Relaxed point defects in MgAl2SiC3 (P63mc)

Each is one defect in a periodic cell, named by the atoms that it adds and removes. Nearby atoms may have rearranged, and its site needn't be the most stable one. Unless it was free, the lattice is the bulk crystal's, which may come from another functional.

Si in place of one Al atom (Al75C114Mg38Si39, charge +1), relaxed in r2SCAN:
266
Lattice="11.4848 8.5253 0 -1.6407 14.2088 0 3.2814 0 16.5579" pbc="T T T"
Mg 1.647 2.845 0.141
Mg 0.004 5.69 0.141
Mg 3.284 5.684 0.141
Mg 6.562 5.68 0.143
Mg 1.639 8.526 0.14
Mg 4.913 8.521 0.144
Mg 8.203 8.521 0.142
Mg 11.494 8.52 0.142
Mg 0.003 11.365 0.141
Mg 3.277 11.368 0.142
Mg 6.559 11.37 0.143
Mg 9.848 11.37 0.142
Mg 1.644 14.211 0.14
Mg 4.92 14.213 0.142
Mg 8.204 14.222 0.144
Mg 3.284 17.052 0.14
Mg 6.562 17.052 0.142
Mg 9.845 17.054 0.14
Mg 8.205 19.887 0.142
C 1.642 4.737 1.638
C 4.924 4.737 1.638
C 0.001 7.579 1.637
C 3.283 7.579 1.637
C 6.564 7.58 1.632
C 9.844 7.579 1.634
C 1.641 10.421 1.637
C 4.923 10.421 1.632
C 8.204 10.421 1.631
C 11.484 10.421 1.634
C 0 13.263 1.638
C 3.282 13.262 1.636
C 6.564 13.262 1.633
C 9.844 13.262 1.633
C 1.641 16.105 1.639
C 4.923 16.104 1.638
C 8.204 16.103 1.637
C 6.563 18.946 1.636
C 9.844 18.945 1.638
Al 1.641 0.949 2.148
Al 0.001 3.791 2.147
Al 8.203 6.63 2.149
Al 6.563 9.473 2.148
Al 9.844 9.473 2.147
Al 4.923 12.315 2.149
Al 8.204 12.316 2.148
Al 9.844 20.839 2.149
Al 3.284 3.791 2.15
Al 1.643 6.633 2.15
Al 4.924 6.631 2.151
Al 0 9.473 2.151
Al 3.282 9.474 2.15
Al 1.642 12.315 2.15
Al 3.283 15.157 2.151
Al 6.563 15.156 2.152
Al 9.846 15.158 2.15
Al 4.923 17.998 2.153
Al 8.203 17.997 2.151
Al 3.281 1.896 3.971
Al 1.642 4.737 3.97
Al 4.923 4.737 3.977
Al 0.001 7.578 3.975
Al 3.283 7.579 3.975
Al 6.565 7.58 3.977
Al 9.846 7.58 3.971
Al 1.641 10.421 3.975
Al 4.923 10.421 3.976
Al 8.205 10.421 3.973
Al 11.485 10.421 3.968
Al 0.001 13.264 3.969
Al 3.282 13.263 3.974
Al 6.565 13.262 3.978
Al 9.846 13.262 3.973
Al 4.923 16.104 3.976
Al 8.205 16.104 3.976
Al 6.564 18.946 3.977
Al 9.845 18.947 3.976
C 1.641 0.949 4.265
C 3.282 3.79 4.268
C 1.643 6.631 4.266
C 4.925 6.633 4.265
C 8.207 6.633 4.265
C 0.001 9.473 4.266
C 3.283 9.474 4.264
C 6.565 9.475 4.264
C 9.846 9.474 4.264
C 1.641 12.316 4.266
C 4.923 12.316 4.264
C 8.206 12.315 4.266
C 11.487 12.315 4.264
C 3.281 15.158 4.266
C 6.564 15.157 4.265
C 9.846 15.156 4.265
C 4.924 17.999 4.266
C 8.205 17.999 4.266
C 9.845 20.842 4.267
Si 1.641 0.947 6.128
Si 3.282 3.788 6.131
Si 1.642 6.634 6.129
Si 4.921 6.63 6.128
Si 8.204 6.628 6.128
Si 3.282 9.473 6.127
Si 6.561 9.472 6.128
Si 9.845 9.473 6.128
Si 1.644 12.313 6.128
Si 4.925 12.313 6.128
Si 8.205 12.315 6.13
Si 11.486 12.315 6.128
Si 3.286 15.157 6.128
Si 6.565 15.155 6.129
Si 9.842 15.159 6.128
Si 4.921 17.998 6.13
Si 8.206 18 6.129
Si 11.486 18 6.129
Si 9.844 20.841 6.13
C 3.277 1.89 6.767
C 1.636 4.735 6.766
C 4.919 4.737 6.76
C 3.28 7.579 6.758
C 6.563 7.578 6.758
C 9.843 7.585 6.766
C 1.642 10.422 6.758
C 4.924 10.42 6.757
C 8.208 10.418 6.765
C 11.485 10.421 6.768
C 0.002 13.268 6.766
C 3.284 13.263 6.758
C 6.565 13.259 6.758
C 9.851 13.261 6.765
C 4.924 16.104 6.759
C 8.203 16.105 6.759
C 11.484 16.105 6.759
C 6.563 18.946 6.759
C 9.846 18.95 6.76
Mg 1.648 2.848 8.399
Mg 4.918 2.843 8.416
Mg 3.276 5.681 8.418
Mg 6.558 5.681 8.412
Mg 1.638 8.535 8.413
Mg 4.917 8.52 8.413
Mg 8.176 8.509 8.393
Mg 11.486 8.519 8.4
Mg 3.291 11.367 8.412
Mg 6.569 11.365 8.417
Mg 9.839 11.374 8.399
Mg 1.67 14.194 8.394
Mg 4.929 14.208 8.413
Mg 8.208 14.205 8.417
Mg 11.486 14.241 8.394
Mg 6.564 17.052 8.42
Mg 9.845 17.059 8.413
Mg 8.208 19.898 8.416
Mg 11.487 19.901 8.417
C 3.278 3.789 9.911
C 6.565 3.796 9.916
C 1.629 6.611 9.916
C 4.921 6.635 9.915
C 8.218 6.652 9.914
C 3.282 9.474 9.916
C 6.588 9.473 9.914
C 1.63 12.337 9.915
C 4.922 12.313 9.915
C 8.208 12.314 9.91
C 9.855 15.136 9.915
C 3.259 15.159 9.915
C 6.558 15.156 9.915
C 8.209 17.996 9.916
C 11.488 18 9.915
C 9.846 20.846 9.91
C 9.93 9.523 9.985
C 13.042 9.523 9.984
C 11.485 12.218 9.979
Al 3.269 1.908 10.445
Al 1.642 4.719 10.446
Al 4.92 4.739 10.428
Al 8.211 4.745 10.425
Al 3.274 7.573 10.427
Al 6.565 7.579 10.43
Al 9.862 7.585 10.446
Al 1.64 10.431 10.427
Al 4.932 10.417 10.426
Al 8.218 10.432 10.445
Al 9.844 13.245 10.446
Al 3.281 13.265 10.43
Al 6.564 13.26 10.428
Al 4.914 16.107 10.426
Al 8.207 16.096 10.425
Al 11.485 16.104 10.43
Al 9.848 18.949 10.428
Al 11.469 21.795 10.446
Si 11.486 10.423 10.464
Al 6.567 3.793 12.248
Al 3.282 9.474 12.248
Al 6.56 15.159 12.249
Al 8.205 17.995 12.248
Al 3.289 3.794 12.274
Al 4.922 6.635 12.252
Al 8.204 6.633 12.259
Al 6.565 9.473 12.259
Al 9.838 9.47 12.302
Al 13.133 9.471 12.303
Al 1.641 12.318 12.259
Al 4.92 12.314 12.252
Al 8.197 12.32 12.274
Al 11.485 12.323 12.314
Al 3.281 15.157 12.259
Al 9.845 15.157 12.257
Al 13.124 15.157 12.258
Al 11.488 17.998 12.252
Al 9.844 20.833 12.277
C 3.283 1.899 12.546
C 4.927 4.741 12.543
C 8.207 4.738 12.54
C 3.28 7.579 12.54
C 6.564 7.58 12.543
C 9.846 7.577 12.546
C 1.642 10.423 12.54
C 4.924 10.42 12.54
C 8.203 10.424 12.546
C 11.486 10.421 12.499
C 3.281 13.264 12.543
C 6.557 13.265 12.543
C 9.84 13.263 12.545
C 13.13 13.263 12.546
C 4.92 16.107 12.54
C 8.203 16.101 12.54
C 11.485 16.103 12.543
C 9.845 18.941 12.543
C 11.483 21.786 12.546
Si 3.291 1.901 14.412
Si 4.931 4.743 14.408
Si 8.206 4.736 14.406
Si 3.284 7.582 14.406
Si 6.564 7.58 14.408
Si 9.845 7.571 14.412
Si 4.922 10.422 14.406
Si 8.196 10.427 14.412
Si 11.486 10.42 14.406
Si 3.282 13.263 14.408
Si 6.556 13.268 14.408
Si 9.836 13.269 14.412
Si 13.137 13.27 14.412
Si 4.924 16.107 14.406
Si 8.203 16.105 14.406
Si 11.486 16.105 14.408
Si 9.845 18.938 14.408
Si 13.127 18.945 14.406
Si 11.486 21.779 14.412
C 3.287 3.793 15.031
C 6.566 3.791 15.035
C 4.925 6.634 15.035
C 8.206 6.633 15.034
C 11.486 6.628 15.031
C 3.283 9.474 15.034
C 6.565 9.474 15.034
C 9.852 9.478 15.006
C 13.121 9.477 15.006
C 1.641 12.316 15.035
C 4.921 12.316 15.035
C 8.201 12.318 15.031
C 11.487 12.309 15.002
C 3.282 15.158 15.035
C 6.563 15.158 15.034
C 9.845 15.156 15.035
C 13.128 15.157 15.035
C 8.205 17.997 15.035
C 11.488 17.997 15.035

Al in place of one Si atom (Al77C114Mg38Si37, charge -1), relaxed in r2SCAN:
266
Lattice="11.4848 8.5253 0 -1.6407 14.2088 0 3.2814 0 16.5579" pbc="T T T"
Mg 1.642 2.842 0.138
Mg 0.002 5.685 0.138
Mg 3.285 5.684 0.137
Mg 6.561 5.684 0.138
Mg 1.643 8.529 0.136
Mg 4.93 8.532 0.128
Mg 8.204 8.521 0.123
Mg 11.477 8.53 0.13
Mg -0.003 11.369 0.136
Mg 3.28 11.37 0.137
Mg 6.558 11.37 0.123
Mg 9.851 11.37 0.123
Mg 1.639 14.213 0.136
Mg 4.922 14.212 0.138
Mg 8.206 14.2 0.128
Mg 6.561 17.049 0.136
Mg 9.846 17.049 0.136
Mg 3.282 17.052 0.14
Mg 8.203 19.892 0.137
C 1.643 4.739 1.641
C 4.923 4.737 1.642
C 0.001 7.58 1.641
C 3.282 7.58 1.639
C 6.563 7.576 1.648
C 9.844 7.575 1.648
C 1.64 10.421 1.64
C 4.919 10.423 1.648
C 8.203 10.421 1.633
C 11.487 10.423 1.647
C 0 13.262 1.639
C 3.28 13.264 1.641
C 6.561 13.264 1.648
C 9.848 13.264 1.647
C 1.642 16.105 1.641
C 4.922 16.105 1.642
C 8.204 16.104 1.639
C 6.563 18.944 1.641
C 9.844 18.945 1.641
Al 3.28 9.473 2.15
Al 6.563 9.474 2.144
Al 9.844 9.474 2.145
Al 4.921 12.317 2.15
Al 8.205 12.315 2.144
Al 1.641 0.947 2.151
Al 0.002 3.791 2.152
Al 3.282 3.79 2.153
Al 1.642 6.633 2.151
Al 4.921 6.633 2.15
Al 8.203 6.629 2.151
Al 0 9.474 2.151
Al 1.64 12.315 2.15
Al 3.282 15.157 2.152
Al 6.564 15.158 2.15
Al 9.845 15.158 2.15
Al 4.922 17.999 2.153
Al 8.203 17.998 2.15
Al 9.846 20.84 2.15
Al 3.283 1.895 3.978
Al 1.642 4.739 3.978
Al 4.923 4.738 3.977
Al 0 7.58 3.976
Al 3.282 7.58 3.975
Al 6.563 7.579 3.968
Al 9.844 7.578 3.969
Al 1.642 10.421 3.976
Al 4.922 10.422 3.967
Al 8.203 10.421 3.972
Al 11.486 10.421 3.971
Al 0.002 13.262 3.977
Al 3.283 13.262 3.975
Al 6.564 13.264 3.967
Al 9.845 13.264 3.971
Al 4.923 16.104 3.976
Al 8.204 16.105 3.976
Al 6.563 18.946 3.977
Al 9.845 18.947 3.975
C 1.642 0.947 4.266
C 3.283 3.79 4.266
C 1.641 6.634 4.266
C 4.922 6.633 4.268
C 8.203 6.631 4.268
C 0.001 9.474 4.267
C 3.282 9.474 4.267
C 6.562 9.474 4.264
C 9.844 9.473 4.263
C 1.643 12.315 4.266
C 4.924 12.316 4.268
C 8.204 12.316 4.263
C 11.486 12.316 4.266
C 3.283 15.156 4.267
C 6.564 15.158 4.268
C 9.845 15.159 4.267
C 4.923 17.999 4.268
C 8.204 18 4.268
C 9.845 20.841 4.266
Si 1.64 0.948 6.13
Si 3.282 3.79 6.132
Si 1.642 6.631 6.132
Si 4.923 6.631 6.133
Si 8.204 6.633 6.132
Si 3.283 9.474 6.132
Si 6.563 9.474 6.129
Si 9.844 9.473 6.128
Si 1.641 12.315 6.131
Si 4.924 12.314 6.132
Si 8.204 12.315 6.128
Si 11.485 12.314 6.13
Si 3.282 15.156 6.132
Si 6.564 15.155 6.133
Si 9.844 15.156 6.132
Si 4.923 17.998 6.134
Si 8.204 17.999 6.133
Si 11.485 17.999 6.133
Si 9.843 20.841 6.131
C 3.284 1.896 6.754
C 1.644 4.739 6.754
C 4.923 4.737 6.76
C 3.282 7.58 6.76
C 6.562 7.58 6.761
C 9.844 7.577 6.756
C 1.641 10.421 6.76
C 4.922 10.421 6.761
C 8.201 10.422 6.754
C 11.485 10.42 6.751
C 0 13.26 6.754
C 3.282 13.262 6.76
C 6.563 13.262 6.76
C 9.842 13.264 6.755
C 4.923 16.104 6.76
C 8.204 16.105 6.76
C 11.485 16.105 6.759
C 6.563 18.946 6.76
C 9.844 18.946 6.759
Mg 1.634 2.84 8.428
Mg 4.917 2.841 8.428
Mg 3.276 5.679 8.428
Mg 6.562 5.686 8.425
Mg 1.641 8.525 8.423
Mg 4.926 8.528 8.422
Mg 8.214 8.533 8.425
Mg 11.484 8.536 8.429
Mg 3.281 11.371 8.422
Mg 6.572 11.367 8.426
Mg 9.851 11.366 8.426
Mg 1.632 14.216 8.426
Mg 4.925 14.208 8.425
Mg 8.212 14.206 8.428
Mg 11.485 14.199 8.425
Mg 6.564 17.052 8.423
Mg 9.846 17.054 8.425
Mg 8.205 19.902 8.427
Mg 11.483 19.902 8.426
C 3.277 3.788 9.923
C 6.561 3.79 9.92
C 1.642 6.631 9.922
C 4.923 6.63 9.92
C 8.205 6.633 9.922
C 3.282 9.475 9.917
C 6.565 9.475 9.922
C 9.842 9.473 9.887
C 13.129 9.473 9.889
C 1.64 12.317 9.921
C 4.925 12.318 9.92
C 8.21 12.314 9.924
C 11.486 12.32 9.877
C 3.282 15.159 9.922
C 6.566 15.156 9.92
C 9.845 15.156 9.923
C 8.205 18.002 9.92
C 11.483 18.001 9.92
C 9.844 20.847 9.922
Al 3.273 1.891 10.439
Al 1.629 4.731 10.44
Al 4.916 4.734 10.437
Al 8.202 4.738 10.434
Al 3.283 7.579 10.433
Al 6.564 7.58 10.434
Al 9.844 7.591 10.44
Al 1.64 10.422 10.432
Al 4.924 10.423 10.432
Al 8.214 10.417 10.439
Al 11.484 10.427 10.443
Al 3.281 13.264 10.434
Al 6.571 13.261 10.437
Al 9.858 13.256 10.44
Al 4.924 16.103 10.434
Al 8.205 16.107 10.434
Al 11.486 16.105 10.434
Al 9.844 18.955 10.437
Al 11.484 21.799 10.439
Al 3.276 3.786 12.278
Al 6.561 3.788 12.259
Al 4.92 6.629 12.259
Al 8.201 6.631 12.262
Al 3.282 9.474 12.254
Al 6.561 9.473 12.26
Al 9.853 9.48 12.293
Al 13.118 9.48 12.288
Al 1.643 12.315 12.262
Al 4.927 12.317 12.258
Al 8.211 12.312 12.278
Al 11.486 12.307 12.312
Al 3.284 15.156 12.262
Al 6.568 15.157 12.26
Al 9.844 15.161 12.26
Al 13.126 15.16 12.259
Al 8.203 18.004 12.259
Al 11.483 18.003 12.259
Al 9.844 20.85 12.281
C 4.92 4.735 12.55
C 8.2 4.736 12.545
C 3.283 7.582 12.544
C 6.559 7.578 12.548
C 1.642 10.419 12.544
C 4.92 10.423 12.544
C 11.485 10.422 12.478
C 3.285 13.261 12.548
C 6.568 13.263 12.55
C 4.927 16.103 12.545
C 8.204 16.11 12.545
C 11.485 16.109 12.549
C 9.843 18.951 12.55
C 3.286 1.891 12.555
C 9.838 7.579 12.556
C 8.2 10.417 12.555
C 9.846 13.27 12.555
C 13.125 13.269 12.555
C 11.491 21.788 12.556
Si 3.292 1.869 14.428
Si 4.917 4.731 14.415
Si 8.192 4.737 14.412
Si 3.282 7.588 14.411
Si 6.551 7.573 14.415
Si 9.815 7.585 14.429
Si 4.917 10.418 14.411
Si 8.194 10.394 14.428
Al 11.487 10.418 14.443
Si 3.294 13.257 14.415
Si 6.573 13.263 14.415
Si 9.862 13.289 14.429
Si 13.109 13.288 14.428
Si 4.93 16.097 14.412
Si 8.209 16.118 14.411
Si 11.486 16.119 14.415
Si 13.133 18.944 14.411
Si 9.842 18.957 14.416
Si 11.516 21.796 14.428
C 3.282 3.79 15.047
C 6.562 3.78 15.038
C 4.917 6.627 15.038
C 8.184 6.609 15.04
C 11.485 6.634 15.046
C 3.283 9.475 15.037
C 6.533 9.471 15.038
C 1.66 12.291 15.038
C 4.931 12.314 15.039
C 8.206 12.316 15.047
C 3.313 15.153 15.039
C 6.575 15.163 15.038
C 9.835 15.188 15.04
C 13.14 15.187 15.039
C 8.196 18.007 15.039
C 11.486 18.008 15.038
C 9.747 9.417 15.089
C 13.226 9.418 15.09
C 11.486 12.43 15.082
